Relaxed surfaces of CuZn2GaSe4 (I-42m)

Miller indices refer to the conventional cell with roughly a = 5.7 Å, c = 11.4 Å. A slab's termination, or an adsorbate's site, needn't be the most stable one. Unless it was free, the lattice is the bulk crystal's, which may come from another functional.

A (102) slab with H2O added as an adsorbate (10 Cu, 10 Ga, 2 H, 1 O, 40 Se and 20 Zn atoms), relaxed in r2SCAN with the first 48 atoms held:
83
Lattice="11.2781 0 0 0 15.8968 0 0 0 22.1335" pbc="T T F"
Se 1.437 0.014 5.601
Se 7.076 0.014 5.601
Se 1.381 11.946 5.587
Se 7.02 11.946 5.587
Se 1.349 7.917 5.724
Se 6.988 7.917 5.724
Se 1.424 3.901 5.787
Se 7.063 3.901 5.787
Cu 2.413 9.966 6.278
Cu 8.052 9.966 6.278
Zn 2.513 13.862 6.311
Zn 8.152 13.862 6.311
Ga 2.495 1.891 6.443
Ga 8.134 1.891 6.443
Zn 2.508 5.976 6.41
Zn 8.148 5.976 6.41
Ga 0.093 8.003 7.744
Ga 5.732 8.003 7.744
Se 4.308 9.95 7.706
Se 9.947 9.95 7.706
Zn 0.186 11.908 7.656
Zn 5.825 11.908 7.656
Cu 0.274 15.875 7.723
Cu 5.913 15.875 7.723
Zn 0.044 3.959 7.84
Zn 5.683 3.959 7.84
Se 4.38 13.95 7.83
Se 10.019 13.95 7.83
Se 4.345 1.895 7.911
Se 9.984 1.895 7.911
Se 4.336 5.982 7.916
Se 9.975 5.982 7.916
Zn 2.91 9.96 9.683
Zn 8.55 9.96 9.683
Cu 2.828 5.948 9.817
Cu 8.467 5.948 9.817
Se 1.47 7.952 9.781
Se 7.109 7.952 9.781
Se 1.5 11.958 9.809
Se 7.139 11.958 9.809
Ga 2.993 13.896 9.817
Ga 8.632 13.896 9.817
Se 1.5 15.835 9.825
Se 7.139 15.835 9.825
Se 1.47 3.944 9.853
Se 7.109 3.944 9.853
Zn 2.91 1.936 9.95
Zn 8.55 1.936 9.95
Se 4.33 5.901 11.724
Se 9.993 5.951 11.723
Se 4.351 9.982 11.668
Se 9.99 10.015 11.734
Zn 5.664 7.932 11.751
Zn 0.108 7.974 11.84
Se 4.378 13.836 11.806
Se 10.002 13.851 11.813
Se 4.306 1.941 11.928
Se 9.944 1.954 11.927
Ga 0.087 3.906 11.888
Ga 5.728 3.887 11.883
Cu 5.891 11.891 11.892
Cu 0.274 11.959 11.912
Zn 0.186 15.89 11.978
Zn 5.815 15.876 11.971
Zn 8.157 5.888 13.209
Ga 8.125 10.002 13.166
Zn 2.512 5.899 13.251
Zn 2.494 13.89 13.324
Zn 8.135 13.965 13.318
Cu 2.408 1.91 13.353
Cu 8.049 1.926 13.35
Ga 2.779 9.959 13.467
Se 7.051 7.988 13.828
Se 1.343 3.956 13.909
Se 6.98 3.973 13.911
Se 1.486 7.983 13.885
Se 1.471 11.828 14.004
Se 7.06 11.878 14.026
Se 1.383 15.826 14.041
Se 6.994 15.86 14.057
H 4.847 9.126 14.857
H 4.839 10.659 14.896
O 4.247 9.886 14.966

A (102) slab with H2O added as an adsorbate (10 Cu, 10 Ga, 2 H, 1 O, 40 Se and 20 Zn atoms), relaxed in r2SCAN with the first 48 atoms held:
83
Lattice="11.2781 0 0 0 15.8968 0 0 0 22.1335" pbc="T T F"
Se 1.437 0.014 5.601
Se 7.076 0.014 5.601
Se 1.381 11.946 5.587
Se 7.02 11.946 5.587
Se 1.349 7.917 5.724
Se 6.988 7.917 5.724
Se 1.424 3.901 5.787
Se 7.063 3.901 5.787
Cu 2.413 9.966 6.278
Cu 8.052 9.966 6.278
Zn 2.513 13.862 6.311
Zn 8.152 13.862 6.311
Ga 2.495 1.891 6.443
Ga 8.134 1.891 6.443
Zn 2.508 5.976 6.41
Zn 8.148 5.976 6.41
Ga 0.093 8.003 7.744
Ga 5.732 8.003 7.744
Se 4.308 9.95 7.706
Se 9.947 9.95 7.706
Zn 0.186 11.908 7.656
Zn 5.825 11.908 7.656
Cu 0.274 15.875 7.723
Cu 5.913 15.875 7.723
Zn 0.044 3.959 7.84
Zn 5.683 3.959 7.84
Se 4.38 13.95 7.83
Se 10.019 13.95 7.83
Se 4.345 1.895 7.911
Se 9.984 1.895 7.911
Se 4.336 5.982 7.916
Se 9.975 5.982 7.916
Zn 2.91 9.96 9.683
Zn 8.55 9.96 9.683
Cu 2.828 5.948 9.817
Cu 8.467 5.948 9.817
Se 1.47 7.952 9.781
Se 7.109 7.952 9.781
Se 1.5 11.958 9.809
Se 7.139 11.958 9.809
Ga 2.993 13.896 9.817
Ga 8.632 13.896 9.817
Se 1.5 15.835 9.825
Se 7.139 15.835 9.825
Se 1.47 3.944 9.853
Se 7.109 3.944 9.853
Zn 2.91 1.936 9.95
Zn 8.55 1.936 9.95
Se 4.295 5.913 11.714
Se 9.982 5.92 11.717
Se 4.343 9.992 11.727
Se 9.997 9.982 11.722
Ga 5.699 3.921 11.848
Zn 0.093 7.916 11.827
Zn 5.667 7.916 11.782
Se 4.381 13.84 11.803
Se 10.016 13.847 11.805
Se 4.303 1.951 11.934
Se 9.945 1.965 11.93
Ga 0.111 3.91 11.9
Cu 0.261 11.916 11.906
Cu 5.908 11.908 11.909
Zn 0.179 15.892 11.979
Zn 5.819 15.886 11.974
Zn 8.15 5.958 13.208
Ga 2.51 9.968 13.223
Ga 8.142 10.011 13.178
Zn 2.504 13.905 13.312
Zn 8.148 13.935 13.322
Cu 2.403 1.919 13.36
Cu 8.052 1.923 13.355
Zn 2.733 5.865 13.553
Se 7.053 8.008 13.842
Se 1.329 3.956 13.931
Se 6.977 4.006 13.884
Se 1.457 7.957 13.874
Se 1.436 11.859 14.024
Se 7.079 11.882 14.029
Se 1.384 15.827 14.042
Se 7.01 15.851 14.05
H 4.954 5.215 14.848
O 4.135 5.662 15.141
H 3.81 5.138 15.882

A (102) slab (10 Cu, 10 Ga, 40 Se and 20 Zn atoms), relaxed in r2SCAN with the first 48 atoms held:
80
Lattice="11.2781 0 0 0 15.8968 0 0 0 22.1335" pbc="T T F"
Se 1.437 0.014 5.601
Se 7.076 0.014 5.601
Se 1.381 11.946 5.587
Se 7.02 11.946 5.587
Se 1.349 7.917 5.724
Se 6.988 7.917 5.724
Se 1.424 3.901 5.787
Se 7.063 3.901 5.787
Cu 2.413 9.966 6.278
Cu 8.052 9.966 6.278
Zn 2.513 13.862 6.311
Zn 8.152 13.862 6.311
Ga 2.495 1.891 6.443
Ga 8.134 1.891 6.443
Zn 2.508 5.976 6.41
Zn 8.148 5.976 6.41
Ga 0.093 8.003 7.744
Ga 5.732 8.003 7.744
Se 4.308 9.95 7.706
Se 9.947 9.95 7.706
Zn 0.186 11.908 7.656
Zn 5.825 11.908 7.656
Cu 0.274 15.875 7.723
Cu 5.913 15.875 7.723
Zn 0.044 3.959 7.84
Zn 5.683 3.959 7.84
Se 4.38 13.95 7.83
Se 10.019 13.95 7.83
Se 4.345 1.895 7.911
Se 9.984 1.895 7.911
Se 4.336 5.982 7.916
Se 9.975 5.982 7.916
Zn 2.91 9.96 9.683
Zn 8.55 9.96 9.683
Cu 2.828 5.948 9.817
Cu 8.467 5.948 9.817
Se 1.47 7.952 9.781
Se 7.109 7.952 9.781
Se 1.5 11.958 9.809
Se 7.139 11.958 9.809
Ga 2.993 13.896 9.817
Ga 8.632 13.896 9.817
Se 1.5 15.835 9.825
Se 7.139 15.835 9.825
Se 1.47 3.944 9.853
Se 7.109 3.944 9.853
Zn 2.91 1.936 9.95
Zn 8.55 1.936 9.95
Se 4.336 5.915 11.717
Se 9.975 5.915 11.717
Se 4.344 10.002 11.721
Se 9.983 10.002 11.722
Zn 0.044 7.938 11.794
Zn 5.682 7.937 11.793
Se 4.38 13.843 11.804
Se 10.02 13.844 11.804
Se 4.309 1.947 11.926
Se 9.948 1.948 11.927
Ga 0.094 3.894 11.889
Ga 5.732 3.894 11.889
Cu 0.274 11.918 11.912
Cu 5.912 11.918 11.91
Zn 0.187 15.886 11.978
Zn 5.826 15.884 11.978
Zn 2.508 5.92 13.223
Zn 8.148 5.919 13.223
Ga 2.494 10.004 13.189
Ga 8.133 10.005 13.19
Zn 2.512 13.928 13.321
Zn 8.151 13.928 13.321
Cu 2.414 1.931 13.353
Cu 8.053 1.931 13.355
Se 1.423 7.994 13.846
Se 7.063 7.994 13.845
Se 1.349 3.979 13.909
Se 6.988 3.979 13.91
Se 1.435 11.88 14.033
Se 7.074 11.881 14.033
Se 1.385 15.847 14.045
Se 7.024 15.847 14.046

A (102) slab with H2O added as an adsorbate (10 Cu, 10 Ga, 2 H, 1 O, 40 Se and 20 Zn atoms), relaxed in HSE06+D4 with the first 48 atoms held:
83
Lattice="11.2781 0 0 0 15.8968 0 0 0 22.1335" pbc="T T F"
Se 1.437 0.014 5.601
Se 7.076 0.014 5.601
Se 1.381 11.946 5.587
Se 7.02 11.946 5.587
Se 1.349 7.917 5.724
Se 6.988 7.917 5.724
Se 1.424 3.901 5.787
Se 7.063 3.901 5.787
Cu 2.413 9.966 6.278
Cu 8.052 9.966 6.278
Zn 2.513 13.862 6.311
Zn 8.152 13.862 6.311
Ga 2.495 1.891 6.443
Ga 8.134 1.891 6.443
Zn 2.508 5.976 6.41
Zn 8.148 5.976 6.41
Ga 0.093 8.003 7.744
Ga 5.732 8.003 7.744
Se 4.308 9.95 7.706
Se 9.947 9.95 7.706
Zn 0.186 11.908 7.656
Zn 5.825 11.908 7.656
Cu 0.274 15.875 7.723
Cu 5.913 15.875 7.723
Zn 0.044 3.959 7.84
Zn 5.683 3.959 7.84
Se 4.38 13.95 7.83
Se 10.019 13.95 7.83
Se 4.345 1.895 7.911
Se 9.984 1.895 7.911
Se 4.336 5.982 7.916
Se 9.975 5.982 7.916
Zn 2.91 9.96 9.683
Zn 8.55 9.96 9.683
Cu 2.828 5.948 9.817
Cu 8.467 5.948 9.817
Se 1.47 7.952 9.781
Se 7.109 7.952 9.781
Se 1.5 11.958 9.809
Se 7.139 11.958 9.809
Ga 2.993 13.896 9.817
Ga 8.632 13.896 9.817
Se 1.5 15.835 9.825
Se 7.139 15.835 9.825
Se 1.47 3.944 9.853
Se 7.109 3.944 9.853
Zn 2.91 1.936 9.95
Zn 8.55 1.936 9.95
Se 4.354 9.969 11.644
Se 4.344 5.895 11.709
Se 10.009 5.94 11.705
Zn 5.663 7.927 11.731
Se 9.995 9.995 11.709
Zn 0.111 7.961 11.821
Se 4.367 13.841 11.785
Se 9.996 13.849 11.791
Se 4.326 1.95 11.899
Se 9.964 1.96 11.899
Ga 0.091 3.907 11.861
Ga 5.73 3.892 11.856
Cu 0.266 11.949 11.902
Cu 5.866 11.896 11.867
Zn 5.807 15.871 11.942
Zn 0.179 15.882 11.951
Ga 8.15 9.986 13.143
Zn 2.527 5.893 13.236
Zn 8.174 5.877 13.191
Cu 2.433 1.901 13.346
Zn 2.5 13.88 13.318
Zn 8.14 13.951 13.305
Cu 8.076 1.915 13.351
Ga 2.79 9.95 13.429
Se 7.064 7.986 13.796
Se 1.329 3.963 13.877
Se 6.965 3.979 13.88
Se 1.496 7.983 13.854
Se 1.486 11.805 13.992
Se 7.073 11.846 14.002
Se 1.366 15.809 14.016
Se 6.976 15.837 14.03
H 4.885 9.109 14.8
O 4.278 9.86 14.909
H 4.86 10.639 14.862
